Relaxed structures from a DFT study of these cases:
- Al on Ga's site with added H near the interface of amorphous Al2O3 on amorphous InGaZnO4
- Al on Ga's site near the interface of amorphous Al2O3 on amorphous InGaZnO4

They can include metastable forms and reference structures, such as a clean host or a free molecule. Learned potentials proposed many of the starting structures, and made any amorphous part.

A periodic cell (Al52Ga20HIn20O158Zn20, charge -1), relaxed in r2SCAN:
271
Lattice="11 0 0 0 11 0 0 0 25.6374" pbc="T T T"
O 7.568 9.507 0.192
O 0.287 9.935 0.225
Ga 8.278 3.77 0.341
In 2.54 3.962 0.532
Zn 6.962 0.276 0.726
Zn 3.546 0.559 0.712
O 5.701 7.204 0.659
O 8.943 5.398 0.992
In 9.406 9.127 1.023
Ga 5.68 5.306 1.075
In 10.943 6.149 1.138
In 3.567 7.522 1.09
O 1.379 7.731 1.129
O 5.807 3.235 1.166
O 3.833 5.404 1.289
Zn 10.913 2.918 1.635
O 3.315 9.826 1.617
O 0.342 0.993 1.725
O 3.051 2.207 1.674
O 9.011 2.761 1.728
Zn 1.438 9.642 1.853
O 0.921 4.477 2.112
O 5.781 0.3 2.348
O 8.743 10.649 2.414
O 9.616 7.607 2.495
Ga 5.731 2.136 2.574
O 6.405 5.541 2.844
Zn 8.462 5.88 2.877
Ga 10.318 0.326 3.081
O 4.242 7.674 3.104
Ga 2.776 2.088 3.48
O 0.356 9.746 3.49
In 4.207 9.863 3.53
Zn 8.855 2.978 3.692
O 0.959 6.69 3.715
O 7.111 2.129 3.799
O 4.549 2.701 3.905
Zn 4.95 4.717 3.982
Ga 0.72 4.839 4.004
O 9.759 4.772 3.975
Ga 10.683 7.998 3.967
In 7.323 10.943 4.101
O 2.863 0.4 4.205
Zn 2.786 7.019 4.247
O 1.477 3.047 4.32
In 5.998 7.293 4.284
O 6.001 9.37 4.42
O 10.076 1.425 4.524
O 3.246 5.204 4.664
O 7.928 6.822 4.927
Zn 1.56 10.188 5.046
O 2.89 8.793 5.101
O 8.699 10.007 5.42
Ga 5.767 2.474 5.486
H 8.547 3.216 5.496
O 6.11 4.303 5.544
Zn 0.231 2.788 5.806
O 10.607 8.121 5.773
O 6.595 0.902 5.93
In 8.329 4.936 5.901
O 0.784 4.87 6.004
O 5.138 6.892 6.175
In 2.811 4.122 6.388
In 9.722 0.439 6.475
In 8.596 8.183 6.534
O 4.211 2.383 6.606
O 0.779 10.717 6.737
Zn 0.246 6.538 6.759
In 3.835 8.274 6.91
Zn 2.854 0.947 7.063
O 9.93 2.42 7.227
O 1.638 2.511 7.226
Zn 5.682 5.371 7.342
O 4.142 10.384 7.279
O 9.341 6.295 7.357
O 1.716 7.673 7.617
In 6.354 10.822 7.656
O 7.433 4.388 7.812
O 7.04 8.814 7.783
Ga 0.801 9.291 7.917
O 4.015 4.541 8.101
O 8.419 0.365 8.155
In 8.125 2.535 8.503
Ga 4.437 2.717 8.559
O 6.095 1.855 8.653
O 10.123 9.047 8.674
In 0.305 2.97 8.858
Zn 8.507 5.491 9.018
O 4.183 8.312 9.023
O 3.368 1.14 9.137
O 5.956 6.117 9.247
Ga 3.884 10.205 9.197
O 1.962 9.748 9.349
Zn 2.247 7.6 9.584
In 6.306 8.14 9.63
O 9.468 3.802 9.655
O 10.981 1.11 9.754
O 5.702 10.358 9.806
O 1.733 3.874 10.034
In 9.369 10.893 9.994
Zn 1.709 0.478 10.174
Ga 4.671 5.274 10.241
O 8.322 7.045 10.232
Ga 9.986 7.879 10.164
O 4.57 3.403 10.397
O 0.494 6.908 10.398
Zn 6.13 1.249 10.547
O 8.082 1.483 10.587
O 3.203 6.394 10.747
Ga 2.925 2.992 11.218
O 9.746 9.343 11.332
In 1.223 5.306 11.604
In 9.225 2.836 11.69
O 2.242 1.386 11.751
O 3.391 9.345 11.813
Zn 7.517 6.241 11.944
O 5.442 5.908 11.969
Ga 4.238 7.483 11.954
O 5.904 8.47 11.962
O 5.243 1.199 12.232
O 10.986 3.654 12.263
O 8.144 4.51 12.398
Zn 5.02 10.307 12.36
O 2.85 4.226 12.557
O 10.125 1.067 12.792
Ga 0.948 1.268 13.04
Ga 9.798 8.915 13.123
O 8.311 7.713 13.232
Ga 2.303 9.108 13.311
Zn 4.388 4.896 13.396
O 0.56 8.266 13.425
O 3.282 7.346 13.498
Ga 5.938 2.021 13.682
O 0.601 5.598 13.654
O 7.786 2.165 13.793
Ga 6.7 8.419 13.757
O 1.538 10.74 13.903
O 5.883 3.829 14.012
Al 0.071 3.978 14.044
Al 7.768 4.037 14.052
O 6.268 10.175 14.062
O 1.004 2.507 14.355
O 9.496 9.915 14.616
Al 0.667 6.975 14.652
In 9.321 1.053 14.789
O 9.458 3.798 14.847
O 7.48 5.558 15.04
O 3.132 9.229 15.102
O 5.75 7.595 15.22
O 4.141 5.688 15.338
Al 3.668 7.503 15.315
O 5.323 1.434 15.374
O 10.229 7.228 15.624
Al 1.958 10.435 15.636
O 1.997 6.775 15.746
Al 6.199 10.917 15.661
O 3.086 3.394 15.845
Al 5.839 5.673 15.819
Al 8.663 6.478 16.036
Al 1.424 2.517 16.096
O 0.684 4.262 16.127
Al 2.475 5.046 16.085
Al 9.845 8.965 16.087
O 7.836 0.298 16.229
O 2.258 0.988 16.317
Al 4.609 2.745 16.412
O 8.2 8.224 16.368
O 0.489 9.661 16.376
O 10.546 1.865 16.491
Al 9.838 3.572 16.667
O 5.755 4.086 16.774
O 5.545 9.743 16.792
Al 6.521 8.204 16.928
O 8.084 2.8 17.243
O 8.935 5.139 17.196
O 3.977 7.663 17.296
O 6.645 6.377 17.369
Al 7.288 4.316 17.621
O 2.748 10.161 17.719
Al 7.902 1.145 17.777
O 4.306 1.925 17.933
O 2.542 5.213 17.861
Al 4.209 9.308 17.852
O 1.553 2.576 18.071
Al 1.004 9.586 18.086
Al 2.644 1.048 18.154
Al 2.746 6.88 18.333
O 10.324 3.511 18.504
O 10.188 9.095 18.548
Al 10.889 1.787 18.634
Al 1.157 4.309 18.619
O 1.38 7.947 18.564
O 6.49 0.529 18.653
O 6.748 8.496 18.712
O 0.874 0.206 18.834
O 9.325 0.809 18.762
O 0.119 5.751 18.879
Al 7.204 6.78 19.143
Al 9.461 5.046 19.21
O 7.469 4.737 19.332
O 8.943 6.834 19.329
Al 10.697 7.438 19.269
Al 5.123 1.51 19.479
O 4.56 9.346 19.639
Al 9.481 10.298 19.659
Al 6.386 9.964 19.795
O 3.34 0.892 19.9
O 3.462 6.748 19.951
O 1.87 4.253 20.337
O 5.95 6.388 20.348
O 0.444 1.919 20.448
O 5.987 2.802 20.46
O 7.996 10.173 20.518
Al 0.977 0.208 20.723
Al 4.848 7.765 20.75
Al 6.152 4.624 20.789
O 2.067 9.764 20.848
O 5.569 0.351 20.885
O 9.766 4.714 20.942
O 0.106 7.483 20.998
Al 3.76 10.473 20.959
Al 2.946 5.478 21.055
O 10.449 10.373 21.087
Al 1.293 3.01 21.471
O 6.207 8.775 21.464
O 4.373 4.575 21.634
Al 6.589 1.662 21.834
Al 0.055 5.789 21.812
Al 1.662 8.181 21.772
O 3.616 8.26 22.01
Al 7.585 9.624 22.149
O 1.826 6.29 22.153
O 8.256 2.345 22.256
O 7.184 4.863 22.301
Al 8.867 4.203 22.393
O 1.003 0.477 22.54
O 2.687 2.467 22.492
O 0.432 3.988 22.631
O 3.866 10.945 22.77
Al 4.13 3.384 22.929
Al 10.607 10.253 22.878
O 6.973 0.109 23.015
O 9.059 9.088 22.994
O 5.602 2.414 23.136
O 9.779 5.951 23.083
Al 2.47 0.873 23.318
O 0.771 8.87 23.27
O 5.019 6.444 23.591
Al 4.141 7.915 23.64
Al 6.572 5.764 23.712
Al 9.271 7.47 23.765
Al 5.343 10.839 23.767
Al 8.705 1.748 23.885
O 9.992 0.544 24.186
O 9.304 3.557 24.2
O 7.57 7.177 24.187
Al 0.091 3.96 24.327
O 5.354 9.128 24.251
O 4.028 3.477 24.693
O 2.828 8.063 24.77
O 2.15 0.571 24.981
Al 5.694 2.66 25.032
Al 1.045 8.408 25.011
O 6.67 4.607 25.09
O 5.191 0.825 25.244
O 7.51 1.97 25.203
O 0.999 5.184 25.173
O 10.27 7.691 25.212
Al 6.555 8.235 25.205
O 0.552 2.598 25.342
Al 0.439 0.77 25.508

A periodic cell (Al52Ga20HIn20O158Zn20, net moment 1 μB), relaxed in r2SCAN:
271
Lattice="11 0 0 0 11 0 0 0 25.6374" pbc="T T T"
O 7.604 9.466 0.222
O 0.301 9.903 0.246
Ga 8.321 3.743 0.306
In 2.594 3.935 0.482
O 5.728 7.176 0.65
Zn 6.959 0.235 0.658
Zn 3.571 0.517 0.668
Ga 5.715 5.29 1.068
O 8.993 5.318 1.087
In 3.599 7.5 1.071
O 1.413 7.704 1.111
In 9.437 9.065 1.066
O 5.873 3.209 1.168
In 10.974 6.13 1.156
O 3.861 5.372 1.305
O 3.105 2.185 1.62
O 9.101 2.649 1.598
Zn 0.005 2.868 1.638
O 3.362 9.788 1.581
O 0.43 0.948 1.749
Zn 1.486 9.61 1.854
O 0.955 4.449 2.154
O 5.843 0.258 2.326
O 8.833 10.57 2.48
Ga 5.832 2.086 2.561
O 9.675 7.515 2.55
O 6.419 5.539 2.854
Zn 8.471 5.795 2.951
Ga 10.406 0.271 3.108
O 4.327 7.686 3.082
Ga 2.866 2.003 3.416
Zn 8.872 2.852 3.5
O 0.428 9.689 3.521
In 4.316 9.864 3.467
O 1.118 6.713 3.645
O 7.191 2.045 3.811
O 4.621 2.651 3.873
Ga 1.388 4.867 3.927
Zn 5.019 4.661 3.952
Ga 10.779 7.926 3.996
O 2.933 0.334 4.122
In 7.423 10.892 4.142
O 1.664 2.992 4.343
O 9.347 4.529 4.257
Zn 2.915 7.107 4.287
In 6.05 7.299 4.293
O 6.067 9.366 4.449
O 10.132 1.453 4.49
O 3.244 5.171 4.543
O 7.934 6.873 5.018
Zn 1.649 10.181 5.037
O 2.997 8.822 5.133
Ga 5.714 2.389 5.498
O 6.182 4.195 5.514
O 8.835 10.047 5.494
Zn 0.114 2.977 5.626
O 0.855 4.915 5.807
O 10.673 7.978 5.803
O 6.594 0.862 5.936
In 8.261 4.949 5.962
O 5.062 6.817 6.126
In 2.788 4.032 6.351
In 9.795 0.567 6.513
O 4.136 2.312 6.573
In 8.672 8.232 6.597
O 0.843 10.733 6.718
Zn 0.262 6.435 6.886
O 9.685 2.671 6.99
In 3.897 8.293 6.951
Zn 2.722 0.935 7.105
O 1.472 2.535 7.156
O 4.139 10.396 7.325
Zn 5.634 5.388 7.37
O 9.33 6.293 7.421
O 1.76 7.681 7.624
In 6.347 10.822 7.683
O 7.389 4.418 7.794
O 7.03 8.809 7.798
Ga 0.824 9.287 7.899
O 3.982 4.503 8.006
O 8.439 0.413 8.151
H 0.459 5.319 8.197
In 8.082 2.551 8.513
Ga 4.406 2.72 8.54
O 6.068 1.874 8.634
O 10.123 9.034 8.607
In 0.234 3.17 8.765
O 3.322 1.188 9.107
Zn 8.442 5.516 9.058
O 4.189 8.324 9.064
Ga 3.856 10.223 9.235
O 5.941 6.11 9.27
O 1.94 9.796 9.351
O 10.917 1.192 9.466
Zn 2.26 7.59 9.587
O 9.397 3.831 9.654
In 6.307 8.155 9.667
O 5.68 10.397 9.823
Zn 1.61 0.593 10.047
O 1.713 3.882 10.037
In 9.376 10.962 10.012
Ga 9.992 7.906 10.131
O 8.315 7.087 10.239
O 4.559 3.419 10.37
Ga 4.715 5.282 10.351
O 0.499 6.937 10.402
Zn 6.101 1.281 10.551
O 8.053 1.52 10.585
O 3.216 6.396 10.767
Ga 2.913 2.987 11.201
O 9.772 9.38 11.29
In 1.231 5.318 11.607
O 2.185 1.381 11.675
In 9.199 2.86 11.714
O 3.407 9.354 11.808
O 5.455 5.928 12.021
Zn 7.55 6.292 11.985
Ga 4.241 7.508 11.969
O 5.917 8.483 11.953
O 5.211 1.23 12.233
O 10.965 3.682 12.258
O 8.129 4.542 12.39
Zn 5.022 10.329 12.368
O 2.867 4.216 12.541
O 10.129 1.054 12.72
Ga 0.949 1.258 13.018
Ga 9.822 8.952 13.093
O 8.328 7.761 13.213
Ga 2.309 9.121 13.304
Zn 4.373 4.895 13.434
O 0.566 8.279 13.404
O 3.275 7.355 13.499
O 0.625 5.609 13.645
Ga 5.944 2.034 13.678
O 7.8 2.18 13.742
Ga 6.713 8.446 13.761
O 1.55 10.75 13.894
O 5.892 3.838 14.018
Al 0.082 3.992 14.05
Al 7.768 4.059 14.048
O 6.27 10.2 14.049
O 0.999 2.499 14.326
Al 0.675 6.99 14.64
O 9.515 9.944 14.589
In 9.331 1.074 14.763
O 9.455 3.795 14.831
O 7.492 5.585 15.024
O 3.146 9.242 15.089
O 5.762 7.614 15.211
O 4.151 5.704 15.336
Al 3.671 7.517 15.315
O 5.337 1.452 15.368
O 10.233 7.242 15.604
Al 1.974 10.444 15.633
O 2.001 6.787 15.741
Al 6.206 10.933 15.658
O 3.095 3.407 15.82
Al 5.854 5.694 15.816
Al 8.669 6.496 16.039
Al 1.432 2.521 16.071
O 0.688 4.266 16.073
Al 2.474 5.056 16.073
Al 9.857 8.982 16.058
O 7.849 0.313 16.206
O 2.276 1.001 16.301
O 8.212 8.252 16.349
Al 4.62 2.766 16.403
O 0.5 9.669 16.361
O 10.556 1.871 16.464
Al 9.844 3.574 16.655
O 5.769 4.106 16.768
O 5.556 9.755 16.785
Al 6.539 8.224 16.923
O 8.097 2.806 17.228
O 8.951 5.145 17.182
O 3.988 7.668 17.285
O 6.676 6.396 17.355
Al 7.306 4.32 17.614
O 2.758 10.168 17.696
Al 7.92 1.149 17.762
O 2.546 5.213 17.847
Al 4.217 9.314 17.842
O 4.321 1.942 17.922
Al 2.66 1.058 18.138
O 1.563 2.583 18.053
Al 1.014 9.587 18.073
Al 2.759 6.878 18.325
O 10.339 3.514 18.489
O 10.209 9.097 18.545
O 6.507 0.534 18.637
Al 10.906 1.79 18.628
Al 1.177 4.308 18.63
O 1.399 7.951 18.557
O 9.342 0.812 18.748
O 6.768 8.504 18.705
O 0.891 0.208 18.823
O 0.141 5.751 18.879
Al 7.227 6.79 19.137
Al 9.481 5.048 19.204
O 7.492 4.742 19.323
O 8.965 6.837 19.323
Al 10.719 7.441 19.266
Al 5.143 1.517 19.463
O 4.575 9.347 19.628
Al 9.499 10.3 19.647
Al 6.404 9.971 19.784
O 3.36 0.895 19.882
O 3.482 6.74 19.939
O 1.896 4.245 20.338
O 5.974 6.389 20.34
O 0.464 1.919 20.439
O 6.017 2.803 20.447
O 8.014 10.175 20.506
Al 0.992 0.203 20.711
Al 4.867 7.763 20.735
Al 6.181 4.624 20.778
O 2.089 9.761 20.845
O 5.59 0.354 20.872
O 9.795 4.709 20.934
Al 3.778 10.477 20.938
O 0.132 7.478 20.996
Al 2.973 5.474 21.051
O 10.465 10.368 21.078
Al 1.318 2.998 21.47
O 6.222 8.776 21.456
O 4.402 4.57 21.625
Al 6.623 1.657 21.811
Al 0.079 5.783 21.806
Al 1.688 8.173 21.767
O 3.636 8.239 22.003
Al 7.613 9.611 22.132
O 8.292 2.334 22.244
O 1.849 6.277 22.152
O 7.215 4.851 22.294
Al 8.9 4.19 22.383
O 1.019 0.473 22.527
O 2.714 2.456 22.494
O 0.453 3.968 22.633
O 3.888 10.93 22.752
Al 4.167 3.368 22.907
Al 10.63 10.24 22.866
O 7.009 0.097 23.002
O 9.082 9.072 22.986
O 5.635 2.397 23.119
O 9.808 5.938 23.084
Al 2.489 0.853 23.302
O 0.789 8.858 23.271
O 5.05 6.428 23.598
Al 4.171 7.899 23.629
Al 6.605 5.75 23.704
Al 5.37 10.82 23.732
Al 9.301 7.458 23.76
Al 8.729 1.715 23.866
O 10.021 0.521 24.185
O 9.335 3.535 24.202
O 7.604 7.156 24.19
O 5.388 9.115 24.245
Al 0.122 3.922 24.329
O 4.084 3.472 24.676
O 2.855 8.041 24.758
O 2.167 0.521 24.961
Al 5.735 2.637 25.014
Al 1.07 8.391 25.007
O 6.717 4.597 25.091
O 5.215 0.802 25.218
O 7.524 1.94 25.172
O 1.019 5.14 25.202
O 10.287 7.658 25.227
Al 6.584 8.213 25.199
O 0.604 2.563 25.344
Al 0.465 0.729 25.508

A periodic cell (Al52Ga20HIn20O158Zn20, charge +1), relaxed in r2SCAN:
271
Lattice="11 0 0 0 11 0 0 0 25.6374" pbc="T T T"
O 0.265 9.895 0.243
Ga 8.284 3.743 0.29
O 7.594 9.462 0.26
Zn 6.939 0.257 0.527
In 2.558 3.906 0.519
Zn 3.543 0.536 0.572
O 5.677 7.23 0.746
Ga 5.677 5.292 1.049
O 8.964 5.322 1.047
In 10.953 6.11 1.118
In 3.516 7.48 1.141
O 1.37 7.712 1.141
In 9.425 9.058 1.119
O 5.865 3.191 1.177
O 3.83 5.361 1.354
O 3.372 9.783 1.462
O 3.079 2.135 1.62
O 9.014 2.627 1.581
O 0.378 0.902 1.745
Zn 10.932 2.821 1.667
Zn 1.499 9.655 1.828
O 5.86 0.271 2.185
O 0.887 4.418 2.181
O 9.768 7.473 2.535
Ga 5.873 2.06 2.568
O 8.864 10.389 2.739
O 6.37 5.537 2.834
Zn 8.487 5.806 2.897
Ga 10.445 0.215 3.18
O 4.192 7.825 3.244
In 4.526 9.968 3.197
Ga 2.905 1.894 3.416
Zn 8.837 2.808 3.492
O 0.562 9.679 3.566
O 1.248 6.685 3.745
O 7.148 1.958 3.913
O 4.635 2.584 3.88
Zn 4.95 4.634 3.923
Ga 1.352 4.812 3.944
Ga 10.9 7.902 3.958
O 3.076 0.189 4.103
In 6.091 7.319 4.103
O 9.237 4.528 4.193
O 1.718 2.885 4.344
O 10.057 1.5 4.387
In 7.631 10.93 4.52
O 3.204 5.121 4.588
O 6.005 9.447 4.633
Zn 2.956 7.1 4.673
O 7.976 6.975 4.87
Zn 1.819 10.084 5.085
Ga 5.779 2.36 5.504
O 6.136 4.198 5.463
Zn 0.069 2.623 5.621
O 0.706 4.676 5.787
In 8.16 5.028 5.85
O 10.75 7.95 5.765
O 5.176 6.783 5.946
O 2.747 8.576 5.92
O 8.997 10.164 5.873
O 6.687 0.928 6.203
In 2.709 3.849 6.239
O 4.199 2.332 6.611
In 8.749 8.219 6.555
In 4.76 8.694 6.63
Zn 0.124 6.247 6.692
O 1.062 10.561 6.823
O 1.469 2.369 7.108
O 9.775 2.299 7.186
Zn 5.631 5.338 7.241
Zn 2.746 0.821 7.336
O 9.221 6.268 7.323
In 10.059 0.143 7.403
O 6.873 8.81 7.579
O 4.243 10.501 7.648
O 7.385 4.329 7.688
Ga 1.161 8.843 7.685
O 3.86 4.665 7.89
O 1.397 7.01 7.996
In 6.365 10.931 8.026
O 10.286 8.946 8.37
In 8.097 2.517 8.483
Ga 4.411 2.825 8.461
O 8.364 0.263 8.714
In 0.264 3.003 8.733
Zn 3.087 6.402 8.68
O 4.343 7.957 8.667
O 6.045 1.931 8.756
Zn 8.384 5.525 8.976
O 3.146 1.661 9.221
O 2.013 9.642 9.225
O 6.091 5.938 9.307
O 10.904 0.982 9.408
Ga 3.83 9.589 9.439
O 9.471 3.914 9.533
H 0.732 6.786 9.504
In 6.41 8.023 9.51
O 1.65 4.028 9.884
Zn 1.662 0.36 9.959
Ga 9.948 8.103 9.995
O 5.631 10.038 9.951
O 8.311 7.189 10.156
O 4.662 3.457 10.325
O 0.246 6.81 10.38
Ga 4.922 5.241 10.554
In 9.326 0.328 10.674
Zn 5.995 1.935 10.721
O 7.945 1.939 10.721
O 3.341 6.338 10.659
Ga 2.839 2.894 10.871
O 9.776 9.406 11.315
O 2.023 1.371 11.523
In 9.219 3.283 11.599
In 1.357 5.332 11.604
O 3.493 9.316 11.6
Zn 7.544 6.493 12.028
Ga 4.276 7.472 11.963
O 5.97 8.39 12.081
Zn 5.275 10.285 12.056
O 5.468 5.914 12.176
O 5.247 1.182 12.262
O 0.021 3.745 12.265
O 2.925 4.075 12.333
O 8.062 4.723 12.434
O 10.082 1.058 12.56
Ga 0.913 1.28 12.934
Ga 9.856 8.943 13.13
Ga 2.362 9.16 13.181
O 8.357 7.803 13.294
O 0.602 8.295 13.336
O 3.222 7.41 13.429
Zn 4.287 4.718 13.469
O 0.769 5.623 13.635
Ga 5.986 1.943 13.735
O 7.83 2.218 13.815
O 1.573 10.768 13.775
Ga 6.728 8.492 13.861
O 5.869 3.762 13.978
Al 0.095 4.048 14.081
Al 7.716 4.093 14.061
O 6.377 10.264 14.073
O 0.878 2.454 14.297
Al 0.713 7.041 14.602
O 9.563 9.982 14.61
In 9.316 1.081 14.776
O 9.439 3.941 14.811
O 7.419 5.611 15.033
O 3.173 9.29 15.005
O 5.72 7.643 15.243
O 4.116 5.724 15.26
Al 3.659 7.561 15.281
O 5.339 1.442 15.417
O 10.248 7.279 15.546
Al 1.979 10.473 15.531
O 3.074 3.425 15.745
O 2.004 6.839 15.738
Al 6.229 10.937 15.698
Al 5.796 5.757 15.833
Al 8.689 6.505 15.948
Al 1.397 2.534 16.036
O 0.689 4.29 15.99
Al 2.454 5.085 16.038
Al 9.864 9.008 16.122
O 7.867 0.327 16.245
O 2.242 1.015 16.251
O 8.195 8.239 16.309
O 0.545 9.678 16.294
O 10.505 1.921 16.434
Al 4.596 2.792 16.381
Al 9.783 3.617 16.639
O 5.72 4.149 16.745
O 5.562 9.757 16.8
Al 6.541 8.228 16.948
O 8.054 2.872 17.212
O 8.925 5.206 17.163
O 3.956 7.692 17.265
O 6.607 6.41 17.392
Al 7.258 4.401 17.598
O 2.773 10.211 17.681
Al 7.896 1.214 17.769
O 2.52 5.23 17.812
Al 4.21 9.328 17.837
O 4.278 1.993 17.905
O 1.532 2.608 18.003
Al 1.036 9.626 18.007
Al 2.641 1.083 18.101
Al 2.725 6.901 18.299
O 10.16 9.131 18.399
O 10.321 3.554 18.456
O 1.373 7.995 18.529
O 6.475 0.585 18.623
Al 10.883 1.824 18.614
Al 1.159 4.332 18.619
O 9.321 0.86 18.741
O 6.77 8.532 18.715
O 0.867 0.227 18.779
O 0.128 5.785 18.842
Al 9.462 5.09 19.182
Al 7.211 6.813 19.157
Al 10.704 7.476 19.226
O 7.474 4.789 19.317
O 8.954 6.88 19.318
Al 5.109 1.566 19.444
O 4.559 9.371 19.623
Al 9.476 10.315 19.587
Al 6.382 10.009 19.774
O 3.326 0.935 19.857
O 3.445 6.765 19.918
O 1.871 4.26 20.321
O 0.448 1.934 20.404
O 5.982 2.848 20.431
O 5.949 6.425 20.359
O 8.001 10.203 20.479
Al 0.975 0.209 20.668
Al 4.834 7.793 20.737
Al 6.151 4.659 20.784
O 2.09 9.777 20.827
O 5.561 0.398 20.853
O 9.78 4.742 20.907
Al 3.759 10.527 20.904
Al 2.938 5.5 21.037
O 0.12 7.514 20.957
O 10.459 10.341 21.013
Al 1.281 3.015 21.455
O 6.189 8.821 21.454
O 4.366 4.614 21.637
Al 6.59 1.702 21.798
Al 0.039 5.827 21.783
Al 1.674 8.191 21.755
O 3.609 8.204 22.023
O 1.8 6.283 22.139
Al 7.598 9.639 22.107
O 8.269 2.363 22.218
O 7.199 4.879 22.293
Al 8.894 4.221 22.368
O 0.978 0.49 22.479
O 2.678 2.48 22.488
O 0.391 3.959 22.625
O 3.851 10.94 22.719
Al 10.607 10.241 22.822
Al 4.123 3.405 22.915
O 6.979 0.118 22.98
O 9.056 9.083 22.964
O 5.608 2.457 23.1
O 9.767 5.969 23.058
Al 2.446 0.861 23.264
O 0.771 8.874 23.258
Al 6.589 5.761 23.709
O 5.028 6.427 23.685
Al 4.129 7.887 23.66
Al 5.336 10.805 23.684
Al 8.711 1.734 23.831
Al 9.263 7.478 23.766
O 9.993 0.528 24.154
O 9.306 3.549 24.196
O 7.572 7.168 24.228
Al 0.101 3.9 24.328
O 5.353 9.119 24.256
O 4.043 3.477 24.693
O 2.808 8.008 24.781
O 2.107 0.52 24.917
Al 5.702 2.647 24.994
Al 1.035 8.393 25.002
O 5.181 0.817 25.146
O 7.491 1.948 25.126
O 6.675 4.606 25.099
O 1.014 5.113 25.202
O 10.267 7.658 25.221
Al 6.539 8.22 25.232
O 0.552 2.551 25.37
Al 0.415 0.718 25.495
